Relaxed structures from a DFT study of SiH3SiH2 adsorbed on Si-terminated CoSi2(111) precovered with 16.1 Si per nm²

They can include metastable forms and reference structures, such as a clean host or a free molecule. Learned potentials proposed many of the starting structures, and made any amorphous part.

A slab (Co36H5Si92), relaxed in rev-vdW-DF2 with the first 54 atoms held:
133
Lattice="11.3475 0 0 -5.6737 9.8272 0 0 0 32.5" pbc="T T F"
Si 0 2.184 6
Si 3.783 2.184 6
Si 7.565 2.184 6
Si -1.891 5.46 6
Si 1.891 5.46 6
Si 5.674 5.46 6
Si -3.782 8.735 6
Si 0 8.735 6
Si 3.783 8.735 6
Co 1.891 1.092 6.772
Co 5.674 1.092 6.772
Co 9.456 1.092 6.772
Co 0 4.368 6.772
Co 3.783 4.368 6.772
Co 7.565 4.368 6.772
Co -1.891 7.643 6.772
Co 1.891 7.643 6.772
Co 5.674 7.643 6.772
Si 0 0 7.544
Si 3.783 0 7.544
Si 7.565 0 7.544
Si -1.891 3.276 7.544
Si 1.891 3.276 7.544
Si 5.674 3.276 7.544
Si -3.783 6.552 7.544
Si 0 6.552 7.544
Si 3.783 6.552 7.544
Si 1.891 1.092 9.088
Si 5.674 1.092 9.088
Si 9.456 1.092 9.088
Si 0 4.368 9.088
Si 3.783 4.368 9.088
Si 7.565 4.368 9.088
Si -1.891 7.643 9.088
Si 1.891 7.643 9.088
Si 5.674 7.643 9.088
Co 0 0 9.861
Co 3.783 0 9.861
Co 7.565 0 9.861
Co -1.891 3.276 9.861
Co 1.891 3.276 9.861
Co 5.674 3.276 9.861
Co -3.783 6.552 9.861
Co 0 6.552 9.861
Co 3.783 6.552 9.861
Si 0 2.184 10.633
Si 3.783 2.184 10.633
Si 7.565 2.184 10.633
Si -1.891 5.46 10.633
Si 1.891 5.46 10.633
Si 5.674 5.46 10.633
Si -3.782 8.735 10.633
Si 0 8.735 10.633
Si 3.783 8.735 10.633
Si -1.858 3.256 12.188
Si 1.924 3.258 12.184
Si 5.704 3.258 12.183
Si -3.753 6.534 12.183
Si 0.033 6.534 12.184
Si 3.813 6.534 12.186
Si -5.642 9.807 12.183
Si -1.86 9.809 12.182
Si 1.923 9.807 12.184
Co 0.028 2.167 12.945
Co 3.81 2.168 12.947
Co 7.593 2.168 12.942
Co -1.864 5.443 12.942
Co 5.7 5.443 12.95
Co -3.756 8.719 12.948
Co 0.028 8.719 12.947
Co 1.917 5.444 12.951
Co 3.809 8.721 12.953
Si 1.918 1.077 13.706
Si 5.692 1.076 13.706
Si 9.478 1.076 13.714
Si 0.025 4.357 13.712
Si 3.803 4.355 13.714
Si 7.582 4.357 13.709
Si -1.869 7.635 13.706
Si 1.913 7.631 13.715
Si 5.695 7.631 13.713
Si 0.046 2.157 15.234
Si 3.807 2.171 15.248
Si 7.565 2.156 15.23
Si -1.866 5.472 15.23
Si -3.76 8.722 15.249
Si 0.023 8.721 15.248
Si 1.915 5.448 15.254
Si 5.693 5.446 15.251
Si 3.807 8.722 15.255
Co 1.916 1.08 16.055
Co 5.695 1.078 16.054
Co 9.477 1.088 16.071
Co 0.017 4.352 16.068
Co 3.801 4.354 16.059
Co 7.589 4.353 16.06
Co -1.87 7.631 16.054
Co 1.913 7.634 16.059
Co 5.697 7.628 16.057
Si -1.874 3.268 16.564
Si 1.911 3.262 16.785
Si 5.691 3.262 16.782
Si -3.761 6.541 16.781
Si 0.019 6.544 16.784
Si 3.801 6.54 16.784
Si -5.651 9.815 16.78
Si -1.871 9.815 16.779
Si 1.907 9.816 16.785
Si 1.925 1.078 18.377
Si 5.695 1.073 18.377
Si 9.477 1.059 18.393
Si 0.038 4.359 18.389
Si 3.807 4.354 18.385
Si 7.585 4.353 18.381
Si -1.868 7.632 18.377
Si 1.919 7.629 18.384
Si 5.698 7.616 18.381
Si -1.859 3.252 19.346
Si 1.927 3.258 19.427
Si 5.692 3.256 19.414
Si -3.756 6.539 19.421
Si 0.026 6.546 19.415
Si 3.806 6.535 19.428
Si -5.636 9.797 19.396
Si -1.865 9.81 19.424
Si 1.905 9.805 19.426
Si -1.892 3.376 21.703
H 8.022 3.531 22.11
H -1.159 4.628 22.074
H 9.748 0.259 22.362
H 0.533 1.452 22.441
Si 10.427 1.523 22.772
H 10.264 1.708 24.248

A slab (Co36H5Si92), relaxed in rev-vdW-DF2 with the first 54 atoms held:
133
Lattice="11.3475 0 0 -5.6737 9.8272 0 0 0 32.5" pbc="T T F"
Si 0 2.184 6
Si 3.783 2.184 6
Si 7.565 2.184 6
Si -1.891 5.46 6
Si 1.891 5.46 6
Si 5.674 5.46 6
Si -3.782 8.735 6
Si 0 8.735 6
Si 3.783 8.735 6
Co 1.891 1.092 6.772
Co 5.674 1.092 6.772
Co 9.456 1.092 6.772
Co 0 4.368 6.772
Co 3.783 4.368 6.772
Co 7.565 4.368 6.772
Co -1.891 7.643 6.772
Co 1.891 7.643 6.772
Co 5.674 7.643 6.772
Si 0 0 7.544
Si 3.783 0 7.544
Si 7.565 0 7.544
Si -1.891 3.276 7.544
Si 1.891 3.276 7.544
Si 5.674 3.276 7.544
Si -3.783 6.552 7.544
Si 0 6.552 7.544
Si 3.783 6.552 7.544
Si 1.891 1.092 9.088
Si 5.674 1.092 9.088
Si 9.456 1.092 9.088
Si 0 4.368 9.088
Si 3.783 4.368 9.088
Si 7.565 4.368 9.088
Si -1.891 7.643 9.088
Si 1.891 7.643 9.088
Si 5.674 7.643 9.088
Co 0 0 9.861
Co 3.783 0 9.861
Co 7.565 0 9.861
Co -1.891 3.276 9.861
Co 1.891 3.276 9.861
Co 5.674 3.276 9.861
Co -3.783 6.552 9.861
Co 0 6.552 9.861
Co 3.783 6.552 9.861
Si 0 2.184 10.633
Si 3.783 2.184 10.633
Si 7.565 2.184 10.633
Si -1.891 5.46 10.633
Si 1.891 5.46 10.633
Si 5.674 5.46 10.633
Si -3.782 8.735 10.633
Si 0 8.735 10.633
Si 3.783 8.735 10.633
Si -1.86 3.258 12.182
Si 1.923 3.256 12.183
Si 5.706 3.256 12.184
Si -3.749 6.533 12.183
Si 0.03 6.534 12.183
Si 3.816 6.532 12.188
Si -5.64 9.809 12.184
Si -1.861 9.809 12.186
Si 1.922 9.809 12.183
Co 0.029 2.168 12.946
Co 7.593 2.167 12.947
Co -1.863 5.444 12.948
Co 1.92 5.443 12.942
Co 5.702 5.443 12.945
Co 0.027 8.72 12.95
Co 3.811 8.719 12.942
Co 3.809 2.169 12.951
Co -3.756 8.718 12.953
Si 1.913 1.079 13.715
Si 5.696 1.08 13.714
Si 9.479 1.084 13.705
Si 0.018 4.352 13.705
Si 3.805 4.351 13.711
Si 7.591 4.352 13.706
Si -1.869 7.63 13.713
Si 1.909 7.633 13.708
Si 5.698 7.632 13.714
Si 0.024 2.17 15.248
Si 7.588 2.169 15.248
Si -1.868 5.446 15.249
Si 1.893 5.431 15.229
Si 5.72 5.433 15.233
Si 3.807 8.748 15.23
Si 3.804 2.169 15.253
Si -3.759 8.72 15.255
Si 0.021 8.725 15.251
Co 1.91 1.077 16.058
Co 5.695 1.082 16.059
Co 9.479 1.08 16.053
Co 0.022 4.355 16.054
Co 3.804 4.36 16.066
Co 7.588 4.352 16.053
Co -1.867 7.63 16.057
Co 1.916 7.63 16.058
Co 5.687 7.627 16.072
Si 3.796 6.54 16.565
Si -1.87 3.264 16.777
Si 1.908 3.262 16.783
Si 5.696 3.265 16.785
Si -3.76 6.537 16.78
Si 0.02 6.538 16.781
Si -5.656 9.819 16.785
Si -1.872 9.816 16.783
Si 1.912 9.819 16.781
Si 1.921 1.077 18.384
Si 5.7 1.078 18.385
Si 9.485 1.083 18.376
Si 3.812 4.34 18.388
Si 7.596 4.347 18.376
Si 0.024 4.354 18.376
Si -1.852 7.636 18.382
Si 1.916 7.634 18.379
Si 5.716 7.643 18.395
Si 3.822 6.537 19.346
Si 0.029 0.002 19.425
Si -1.861 3.262 19.422
Si 1.912 3.257 19.414
Si 5.71 3.255 19.425
Si -3.734 6.534 19.397
Si 0.028 6.535 19.42
Si -1.863 9.816 19.427
Si 1.921 9.822 19.414
Si 3.682 6.5 21.702
H 2.966 5.235 22.066
H 2.825 7.662 22.103
H 6.568 5.379 22.449
H 6.514 7.819 22.359
Si 5.768 6.596 22.776
H 5.532 6.646 24.252

A slab (Co36H5Si92), relaxed in rev-vdW-DF2 with the first 54 atoms held:
133
Lattice="11.3475 0 0 -5.6737 9.8272 0 0 0 32.5" pbc="T T F"
Si 0 2.184 6
Si 3.783 2.184 6
Si 7.565 2.184 6
Si -1.891 5.46 6
Si 1.891 5.46 6
Si 5.674 5.46 6
Si -3.782 8.735 6
Si 0 8.735 6
Si 3.783 8.735 6
Co 1.891 1.092 6.772
Co 5.674 1.092 6.772
Co 9.456 1.092 6.772
Co 0 4.368 6.772
Co 3.783 4.368 6.772
Co 7.565 4.368 6.772
Co -1.891 7.643 6.772
Co 1.891 7.643 6.772
Co 5.674 7.643 6.772
Si 0 0 7.544
Si 3.783 0 7.544
Si 7.565 0 7.544
Si -1.891 3.276 7.544
Si 1.891 3.276 7.544
Si 5.674 3.276 7.544
Si -3.783 6.552 7.544
Si 0 6.552 7.544
Si 3.783 6.552 7.544
Si 1.891 1.092 9.088
Si 5.674 1.092 9.088
Si 9.456 1.092 9.088
Si 0 4.368 9.088
Si 3.783 4.368 9.088
Si 7.565 4.368 9.088
Si -1.891 7.643 9.088
Si 1.891 7.643 9.088
Si 5.674 7.643 9.088
Co 0 0 9.861
Co 3.783 0 9.861
Co 7.565 0 9.861
Co -1.891 3.276 9.861
Co 1.891 3.276 9.861
Co 5.674 3.276 9.861
Co -3.783 6.552 9.861
Co 0 6.552 9.861
Co 3.783 6.552 9.861
Si 0 2.184 10.633
Si 3.783 2.184 10.633
Si 7.565 2.184 10.633
Si -1.891 5.46 10.633
Si 1.891 5.46 10.633
Si 5.674 5.46 10.633
Si -3.782 8.735 10.633
Si 0 8.735 10.633
Si 3.783 8.735 10.633
Si -1.858 3.258 12.184
Si 1.922 3.258 12.183
Si 5.707 3.256 12.188
Si -3.749 6.534 12.184
Si 0.032 6.534 12.186
Si 3.813 6.534 12.183
Si -5.642 9.809 12.182
Si -1.859 9.807 12.183
Si 1.923 9.806 12.184
Co 0.028 2.168 12.947
Co 3.811 2.168 12.943
Co 7.594 2.166 12.943
Co 5.702 5.443 12.941
Co -3.754 8.719 12.947
Co 3.81 8.718 12.947
Co -1.863 5.443 12.95
Co 1.919 5.444 12.951
Co 0.027 8.721 12.953
Si 1.91 1.077 13.705
Si 5.696 1.076 13.714
Si 9.483 1.076 13.706
Si 0.023 4.354 13.714
Si 3.801 4.357 13.71
Si 7.591 4.356 13.709
Si -1.869 7.63 13.714
Si 1.913 7.631 13.714
Si 5.696 7.635 13.705
Si 0.023 2.171 15.248
Si 3.785 2.156 15.231
Si 7.612 2.157 15.232
Si 5.699 5.472 15.229
Si -3.759 8.722 15.249
Si 3.806 8.721 15.248
Si -1.865 5.446 15.252
Si 1.914 5.449 15.252
Si 0.022 8.723 15.255
Co 1.912 1.08 16.053
Co 5.698 1.088 16.072
Co 9.48 1.078 16.053
Co 0.024 4.354 16.059
Co 3.808 4.353 16.062
Co 7.584 4.352 16.062
Co -1.871 7.629 16.057
Co 1.913 7.634 16.058
Co 5.697 7.631 16.054
Si 5.694 3.269 16.565
Si -1.869 3.262 16.783
Si 1.911 3.262 16.783
Si -3.764 6.541 16.782
Si 0.02 6.54 16.783
Si 3.802 6.543 16.782
Si -5.653 9.815 16.777
Si -1.875 9.814 16.78
Si 1.915 9.817 16.785
Si 1.904 1.076 18.375
Si 5.697 1.055 18.395
Si 9.481 1.071 18.376
Si 0.022 4.351 18.385
Si 3.795 4.353 18.383
Si 7.594 4.353 18.383
Si -1.871 7.614 18.383
Si 1.91 7.624 18.383
Si 5.696 7.629 18.376
Si 5.692 3.249 19.346
Si -1.863 3.253 19.416
Si 1.904 3.254 19.424
Si -3.764 6.536 19.422
Si 0.021 6.532 19.427
Si 3.803 6.542 19.413
Si -5.654 9.808 19.422
Si -1.885 9.796 19.398
Si 1.925 9.799 19.425
Si 5.718 3.388 21.703
H 7.146 3.594 22.106
H 4.94 4.615 22.067
H 5.518 0.262 22.332
H 3.358 1.395 22.483
Si 4.817 1.502 22.777
H 5.01 1.671 24.251
